Relaxed structures: In0.75Al0.25As/In0.25Al0.75As on InP(001)

Each layer is strained to the substrate's lattice, and an alloy is one quasirandom cell.

A superlattice of the two layers (Al22As48In26), relaxed in r2SCAN:
96
Lattice="8.3226 0 0 0 8.3226 0 0 0 35.1493" pbc="T T T"
In 4.189 0 0.761
In 8.292 0.001 0.806
Al 4.193 4.162 0.816
In 8.294 4.162 0.825
As 2.195 4.172 2.241
As 6.127 4.164 2.302
As 2.102 8.311 2.313
As 6.218 8.32 2.372
In 2.148 2.098 3.843
In 6.178 2.099 3.888
In 2.149 6.223 3.889
In 6.181 6.224 3.899
As 0.012 2.09 5.325
As 8.319 6.234 5.368
As 4.151 2.082 5.541
As 4.175 6.241 5.582
Al 4.175 0.019 6.908
In 8.301 0.021 6.903
Al 4.175 4.143 6.905
In 8.301 4.143 6.904
As 2.186 0.002 8.318
As 2.18 4.159 8.3
As 6.127 0.102 8.405
As 6.135 4.06 8.387
In 2.132 2.091 9.874
Al 6.187 2.093 9.866
In 2.14 6.231 9.868
In 6.187 6.233 9.863
As 8.222 2.077 11.248
As 0.004 6.248 11.345
As 4.263 2.169 11.406
As 4.162 6.156 11.504
In 4.173 0.025 12.925
In 8.311 0.028 12.88
Al 4.173 4.138 12.877
In 8.313 4.136 12.867
As 2.19 4.134 14.317
As 6.133 4.155 14.324
As 2.068 0.019 14.461
As 6.255 0.003 14.472
In 6.207 6.192 15.949
In 2.123 2.124 15.994
In 6.206 2.127 15.959
In 2.123 6.194 15.952
As 8.306 2.208 17.484
As 8.314 6.113 17.471
As 4.186 2.086 17.612
As 4.179 6.236 17.597
Al 4.194 4.162 18.947
Al 8.288 4.162 18.937
Al 4.199 8.321 18.935
In 8.28 8.32 18.884
As 2.076 4.161 20.206
As 2.166 0 20.269
As 6.153 0.006 20.439
As 6.242 4.155 20.374
In 2.091 2.097 21.797
Al 6.229 2.093 21.794
In 2.091 6.226 21.794
Al 6.23 6.23 21.758
As 4.28 6.234 23.239
As 8.205 6.243 23.22
As 4.261 2.087 23.274
As 8.223 2.08 23.254
Al 4.206 4.177 24.584
Al 8.272 4.177 24.581
Al 4.209 8.305 24.588
Al 8.275 8.306 24.584
As 2.087 4.259 25.849
As 2.08 8.224 25.867
As 6.243 -0.001 26.004
As 6.23 4.162 25.986
In 2.101 2.089 27.335
Al 6.23 2.091 27.34
Al 2.097 6.231 27.324
Al 6.231 6.232 27.338
As 8.215 2.164 28.746
As 4.176 6.246 28.724
As 8.315 6.158 28.652
As 4.276 2.075 28.817
Al 4.209 4.18 30.115
Al 8.271 4.183 30.117
Al 4.213 8.303 30.138
In 8.263 8.298 30.178
As 2.079 4.164 31.35
As 2.195 8.322 31.495
As 6.238 4.183 31.565
As 6.114 8.308 31.706
In 2.115 2.129 32.981
Al 6.209 2.123 32.989
In 2.117 6.195 32.984
Al 6.209 6.204 33.015
As 8.227 2.088 34.383
As 8.232 6.236 34.389
As 4.262 2.207 34.486
As 4.257 6.116 34.494
